Relaxed point defects in HfRuTe (F-43m)

Each is one defect in a periodic cell, named by the atoms that it adds and removes. Nearby atoms may have rearranged, and its site needn't be the most stable one. Unless it was free, the lattice is the bulk crystal's, which may come from another functional.

Te in place of one Hf atom (Hf15Ru16Te17, charge +2), relaxed in r2SCAN+rVV10:
48
Lattice="-6.2415 6.2415 -6.2415 6.2415 6.2415 -6.2415 -6.2415 -6.2415 -6.2415" pbc="T T T"
Ru -4.669 4.637 -14.055
Te -6.255 3.111 -12.497
Hf -3.12 3.088 -12.468
Te -3.135 6.228 -12.495
Ru -1.516 10.964 -11.001
Ru -4.702 1.566 -10.918
Ru -1.604 4.67 -10.911
Hf -9.395 -0.047 -9.397
Te -6.255 -0.013 -9.372
Hf -3.12 0.016 -9.396
Hf -6.295 3.115 -9.368
Hf -0.051 3.092 -9.391
Te 3.07 3.073 -9.41
Te -0.015 6.228 -9.379
Hf -3.154 6.258 -9.361
Hf 0.019 9.358 -9.391
Te -0.018 -0.017 -9.254
Te -3.17 3.137 -9.346
Ru -4.669 -1.572 -7.846
Ru -7.846 1.535 -7.847
Ru -1.604 1.572 -7.813
Ru 1.537 4.641 -7.842
Ru -4.762 4.724 -7.76
Ru -1.571 7.808 -7.841
Hf -3.154 -3.155 -6.289
Te -6.259 -3.012 -6.259
Hf -6.257 -0.016 -6.257
Te -3.135 -0.012 -6.255
Hf -0.015 -0.015 -6.258
Te -6.26 2.98 -6.259
Te -0.015 3.105 -6.255
Hf 3.12 3.121 -6.292
Te -3.013 6.226 -6.258
Hf -0.016 6.226 -6.258
Te 2.981 6.224 -6.26
Hf -3.154 3.123 -6.226
Ru -4.76 -4.759 -4.759
Ru -1.605 -1.605 -4.707
Ru -4.67 1.538 -4.671
Ru 1.571 1.571 -4.704
Ru -1.571 4.642 -4.675
Te -0.019 -0.017 -3.261
Te 3.136 3.137 -3.167
Hf -3.122 -0.05 -3.121
Te -3.105 3.075 -3.105
Hf 0.019 3.092 -3.125
Ru -1.516 1.482 -1.52
Te -0.018 -0.016 -0.017

Te in place of one Ru atom (Hf16Ru15Te17, charge +5, atomic moments summing to 0.9 μB), relaxed in r2SCAN+rVV10:
48
Lattice="-6.2415 6.2415 -6.2415 6.2415 6.2415 -6.2415 -6.2415 -6.2415 -6.2415" pbc="T T T"
Te -4.668 7.734 -17.142
Hf -3.011 6.121 -15.483
Te -6.461 5.992 -15.36
Ru -7.817 1.577 -14.047
Ru -4.657 4.672 -14.041
Ru -1.563 7.788 -14.041
Hf -6.201 0.019 -12.473
Te -3.129 0.02 -12.472
Te -6.24 3.109 -12.471
Hf -3.152 3.117 -12.479
Te -3.13 6.257 -12.466
Hf -6.232 6.249 -12.431
Ru -4.68 1.568 -10.932
Ru -1.555 4.692 -10.902
Ru -1.547 10.923 -10.937
Te -6.227 0.021 -9.383
Hf -3.16 0.021 -9.386
Hf -6.205 3.116 -9.38
Te -3.124 3.11 -9.383
Hf -3.13 6.25 -9.424
Te 0.011 6.26 -9.378
Hf 0.006 9.301 -9.368
Hf -0.07 3.221 -9.279
Te 3.326 3.361 -9.129
Ru -4.636 -1.538 -7.829
Ru -1.544 1.573 -7.812
Ru -4.711 4.673 -7.818
Ru 1.522 4.699 -7.794
Te -6.434 -2.888 -6.476
Te -2.904 5.994 -6.493
Hf -6.335 6.135 -6.363
Hf -3.057 -3.026 -6.334
Te -3.131 0.016 -6.235
Hf -6.235 0.05 -6.248
Te -6.231 3.105 -6.234
Hf -3.126 3.061 -6.25
Te 0.011 3.113 -6.234
Hf 3.116 3.129 -6.193
Ru -1.569 -1.554 -4.71
Ru -4.681 1.561 -4.69
Ru 1.561 1.568 -4.688
Ru -1.568 4.677 -4.677
Hf 0.006 3.129 -3.177
Te 0.011 0.016 -3.147
Hf -3.128 0.053 -3.129
Te -3.13 3.101 -3.137
Te 3.11 3.113 -3.137
Ru -1.558 1.539 -1.577

One interstitial Ru atom (Hf36Ru37Te36, charge +2), relaxed in r2SCAN+rVV10:
109
Lattice="0 -6.2415 12.483 12.483 0 6.2415 -6.2415 12.483 0" pbc="T T T"
Ru 1.554 1.569 1.578
Ru -1.553 4.687 1.562
Te -0.007 0.002 3.126
Hf 3.124 -0.001 3.124
Hf 0.006 3.129 3.119
Te 3.133 3.126 3.113
Hf -3.12 6.245 3.12
Te 0.003 6.251 3.114
Te -3.116 9.354 3.12
Hf -0.001 9.364 3.12
Ru 1.576 -1.576 4.669
Ru 4.678 1.565 4.686
Ru 1.59 4.712 4.655
Ru -1.557 7.797 4.689
Ru 4.692 7.815 4.672
Ru 1.559 10.927 4.679
Ru -1.56 1.565 4.764
Hf 0.03 -0.03 6.212
Te 3.118 0.003 6.242
Hf 6.243 0.002 6.241
Te 9.358 0.001 6.234
Hf 3.131 3.125 6.236
Te 6.241 3.112 6.247
Hf 9.364 3.121 6.246
Te 0.073 3.191 6.169
Te -3.12 6.239 6.246
Hf 0.006 6.247 6.238
Hf 6.243 6.242 6.243
Te 3.131 6.25 6.234
Hf -3.118 9.358 6.243
Te -0.004 9.366 6.237
Hf 3.119 9.365 6.239
Hf 12.467 0.016 6.261
Te 6.229 9.366 6.252
Ru 4.671 -1.554 7.801
Ru -1.559 1.56 7.802
Ru 1.48 1.563 7.801
Ru 7.811 1.56 7.809
Ru -1.561 4.602 7.803
Ru 4.676 4.677 7.799
Ru -4.682 7.803 7.81
Ru 1.552 7.794 7.792
Ru 7.808 7.807 7.796
Ru 4.671 10.933 7.813
Te 6.235 -0.006 9.349
Hf -0.013 9.345 9.346
Hf 0.005 -3.126 9.367
Te 3.124 -3.129 9.363
Te 0.07 -0.073 9.43
Hf 3.128 -0.003 9.365
Hf 9.359 -0.003 9.358
Hf 0.032 3.149 9.393
Te 3.12 3.113 9.356
Hf 6.243 3.122 9.36
Te 9.367 3.117 9.362
Te -3.196 3.189 9.434
Hf -3.125 6.244 9.368
Te -0.005 6.232 9.356
Hf 3.123 6.242 9.363
Te 6.233 6.245 9.355
Te 3.113 9.348 9.35
Hf 6.242 9.361 9.364
Ru -1.562 1.562 10.84
Ru 1.587 -1.583 10.949
Ru 7.776 -1.586 10.895
Ru 4.683 1.556 10.92
Ru 1.577 4.694 10.937
Ru 7.787 4.7 10.908
Ru -1.565 7.787 10.916
Ru 4.679 7.81 10.929
Ru -4.708 4.71 10.952
Te 9.292 -0.075 12.41
Te 0.001 -3.127 12.488
Hf 3.137 -3.135 12.498
Te 6.235 -3.137 12.475
Hf 9.361 -3.129 12.48
Te 12.478 -3.124 12.488
Te -3.117 0.002 12.482
Hf 0.005 -0.002 12.488
Te 3.126 -0.004 12.486
Hf 6.242 -0.004 12.476
Hf -3.125 3.125 12.492
Te -0.009 3.115 12.479
Hf 3.126 3.12 12.484
Te 6.24 3.114 12.483
Hf 9.334 3.152 12.454
Te -3.128 6.245 12.495
Hf 0.004 6.239 12.486
Te 3.125 6.238 12.487
Hf 6.24 6.243 12.484
Ru 7.808 -4.675 14.041
Ru 4.699 -1.551 14.037
Ru 10.925 -1.48 14.045
Ru 1.556 1.565 14.032
Ru 7.885 1.562 14.041
Ru -1.562 4.677 14.039
Ru 4.689 4.675 14.047
Hf 6.246 -3.123 15.605
Te 9.364 -3.122 15.597
Hf 3.141 0.018 15.589
Te 6.246 0.003 15.599
Hf 9.333 -0.03 15.632
Te 3.113 3.122 15.6
Hf 6.238 3.126 15.608
Te -0.003 6.241 15.6
Hf 3.121 6.242 15.603
Te 6.229 6.245 15.607
Ru 10.922 -4.667 17.161
Ru 7.79 -1.574 17.181

One Hf vacancy (Hf35Ru36Te36, charge -4), relaxed in r2SCAN+rVV10:
107
Lattice="0 -6.2415 12.483 12.483 0 6.2415 -6.2415 12.483 0" pbc="T T T"
Ru -1.552 4.695 1.554
Ru 1.678 1.678 1.675
Te 0.005 -0.005 3
Hf 3.128 0.023 3.121
Te 6.236 0 3.122
Hf 0.03 3.124 3.114
Hf -3.117 6.242 3.111
Te 0.002 6.238 3.119
Hf 3.133 6.266 3.135
Te -3.13 9.366 3.111
Hf 0.001 9.372 3.123
Te 3.152 3.155 3.151
Ru 1.564 -1.556 4.688
Ru -1.548 1.559 4.674
Ru 4.71 1.583 4.704
Ru 1.578 4.707 4.7
Ru -1.56 7.804 4.681
Ru 4.685 7.808 4.692
Ru 1.55 10.93 4.689
Hf 0.01 -0.002 6.197
Te 3.138 -0.003 6.229
Hf 6.28 0.006 6.247
Te 9.473 0.001 6.24
Hf -3.105 3.11 6.217
Te 0.013 3.112 6.222
Te 6.258 3.145 6.248
Hf 9.368 3.129 6.217
Te -3.123 6.236 6.241
Hf 0.002 6.242 6.241
Hf 6.245 6.285 6.249
Hf -3.129 9.361 6.241
Te -0.001 9.36 6.243
Te 6.241 9.474 6.244
Hf 3.139 3.132 6.251
Te 3.125 6.256 6.255
Hf 3.119 9.366 6.27
Ru 4.683 -1.563 7.806
Ru 1.577 1.561 7.791
Ru 7.796 1.567 7.801
Ru -1.54 4.666 7.778
Ru 4.683 4.694 7.818
Ru -4.686 7.796 7.79
Ru 1.536 7.783 7.82
Ru 7.8 7.796 7.804
Ru 4.565 10.806 7.92
Te 0.008 -0.02 9.334
Te -3.092 3.086 9.325
Te 9.377 3.114 9.345
Hf -0.023 -3.124 9.356
Te 3.104 -3.138 9.365
Hf 3.121 -0.011 9.362
Te 6.243 -0.002 9.357
Hf 9.364 -0.021 9.355
Hf 0.011 3.104 9.351
Te 3.122 3.115 9.364
Hf 6.254 3.122 9.362
Hf -3.126 6.214 9.359
Te -0.021 6.224 9.367
Hf 3.11 6.232 9.38
Te 6.241 6.249 9.379
Hf -0.023 9.348 9.373
Te 3.084 9.329 9.392
Hf 6.219 9.361 9.368
Ru -4.565 4.562 10.805
Ru 1.561 -1.551 10.918
Ru 7.774 -1.568 10.933
Ru -1.538 1.535 10.901
Ru 4.679 1.565 10.92
Ru 1.549 4.667 10.924
Ru 7.807 4.679 10.923
Ru -1.567 7.793 10.926
Ru 4.66 7.781 10.95
Te 0 -3.236 12.478
Hf 3.114 -3.121 12.505
Te 6.212 -3.124 12.482
Hf 9.345 -3.125 12.482
Te -3.119 0.002 12.478
Hf 0.006 -0.036 12.477
Te 3.116 -0.004 12.481
Hf 6.239 0.004 12.48
Te 9.362 -0.004 12.452
Hf -3.119 3.115 12.459
Te -0.012 3.099 12.482
Hf 3.122 3.122 12.494
Te 6.24 3.123 12.483
Te -3.242 6.233 12.484
Hf -0.044 6.233 12.485
Te 3.092 6.23 12.498
Hf 6.237 6.237 12.519
Te 6.237 9.356 12.476
Ru 7.769 -4.669 14.031
Ru 10.913 -1.546 14.009
Ru 1.565 1.562 14.047
Ru 7.813 1.551 14.013
Ru -1.553 4.68 14.041
Ru 4.678 4.683 14.037
Ru 4.693 -1.529 14.052
Hf 6.242 -3.102 15.608
Te 9.329 -3.092 15.569
Te 6.242 0.025 15.602
Hf 9.368 0.001 15.583
Te 3.123 3.133 15.617
Hf 6.265 3.125 15.603
Hf 3.116 6.265 15.609
Te 6.235 6.237 15.715
Ru 10.808 -4.561 17.048
Ru 7.792 -1.525 17.153

One Hf vacancy (Hf35Ru36Te36, charge -3, atomic moments summing to 0.9 μB), relaxed in r2SCAN+rVV10:
107
Lattice="0 -6.2415 12.483 12.483 0 6.2415 -6.2415 12.483 0" pbc="T T T"
Ru -1.545 4.686 1.55
Ru 1.684 1.655 1.652
Te 0.011 -0.011 3.003
Hf 3.13 0.014 3.128
Te 6.238 -0.002 3.123
Hf 0.038 3.114 3.108
Te 3.153 3.145 3.142
Hf -3.111 6.232 3.112
Te 0.002 6.232 3.118
Hf 3.129 6.256 3.129
Te -3.127 9.36 3.122
Hf 0.002 9.364 3.127
Ru 1.567 -1.559 4.691
Ru -1.544 1.558 4.673
Ru 4.707 1.578 4.7
Ru 1.575 4.697 4.695
Ru -1.559 7.797 4.684
Ru 4.684 7.806 4.684
Ru 1.551 10.924 4.688
Hf 0.011 0 6.201
Te 3.137 -0.001 6.235
Hf 6.281 0.003 6.245
Te 9.478 -0.007 6.234
Hf -3.106 3.112 6.226
Te 0.006 3.115 6.229
Hf 3.137 3.127 6.249
Te 6.259 3.136 6.246
Hf 9.373 3.121 6.208
Te -3.124 6.236 6.242
Hf 0 6.236 6.243
Hf 6.246 6.27 6.248
Hf -3.124 9.363 6.243
Te -0.001 9.358 6.244
Te 3.124 6.249 6.251
Hf 3.114 9.362 6.267
Te 6.236 9.423 6.252
Ru 4.686 -1.56 7.806
Ru 1.572 1.566 7.794
Ru 7.805 1.56 7.797
Ru -1.558 4.669 7.798
Ru 4.686 4.689 7.814
Ru -4.679 7.799 7.796
Ru 1.539 7.781 7.817
Ru 7.809 7.794 7.807
Ru 4.577 10.8 7.908
Te 0.002 -0.008 9.34
Te 9.381 3.109 9.344
Hf -0.02 -3.114 9.356
Te 3.108 -3.125 9.364
Hf 3.123 -0.004 9.361
Te 6.247 -0.001 9.357
Hf 9.371 -0.03 9.352
Te -3.12 3.118 9.359
Hf 0.003 3.11 9.356
Te 3.123 3.116 9.364
Hf 6.26 3.117 9.358
Hf -3.13 6.238 9.368
Te -0.016 6.227 9.369
Hf 3.115 6.229 9.377
Te 6.243 6.242 9.377
Te 3.092 9.326 9.389
Hf -0.013 9.354 9.369
Hf 6.225 9.358 9.374
Ru 7.782 -1.565 10.933
Ru 1.561 -1.546 10.916
Ru -1.557 1.555 10.907
Ru 4.685 1.565 10.921
Ru -4.638 4.645 10.89
Ru 1.552 4.668 10.925
Ru 7.81 4.676 10.923
Ru -1.564 7.799 10.919
Ru 4.668 7.78 10.949
Te 0.008 -3.237 12.471
Hf 3.118 -3.114 12.497
Te 6.221 -3.122 12.481
Hf 9.351 -3.123 12.482
Te -3.118 -0.003 12.48
Hf 0.004 -0.033 12.475
Te 3.119 -0.003 12.479
Hf 6.245 0.007 12.482
Te 9.36 0.004 12.461
Hf -3.124 3.12 12.485
Te -0.009 3.101 12.484
Hf 3.122 3.118 12.491
Te 6.241 3.123 12.482
Te -3.176 6.24 12.492
Hf -0.028 6.233 12.485
Te 3.099 6.229 12.496
Hf 6.242 6.236 12.511
Te 6.239 9.359 12.48
Ru 7.775 -4.672 14.031
Ru 4.694 -1.533 14.049
Ru 10.914 -1.54 14.015
Ru 1.563 1.558 14.045
Ru 7.812 1.57 14.035
Ru -1.553 4.673 14.045
Ru 4.68 4.676 14.041
Hf 6.245 -3.107 15.607
Te 9.334 -3.093 15.568
Te 6.241 0.02 15.603
Hf 9.365 0.009 15.59
Te 3.116 3.127 15.614
Hf 6.245 3.132 15.613
Hf 3.112 6.261 15.608
Te 6.23 6.244 15.669
Ru 10.819 -4.572 17.043
Ru 7.794 -1.53 17.154
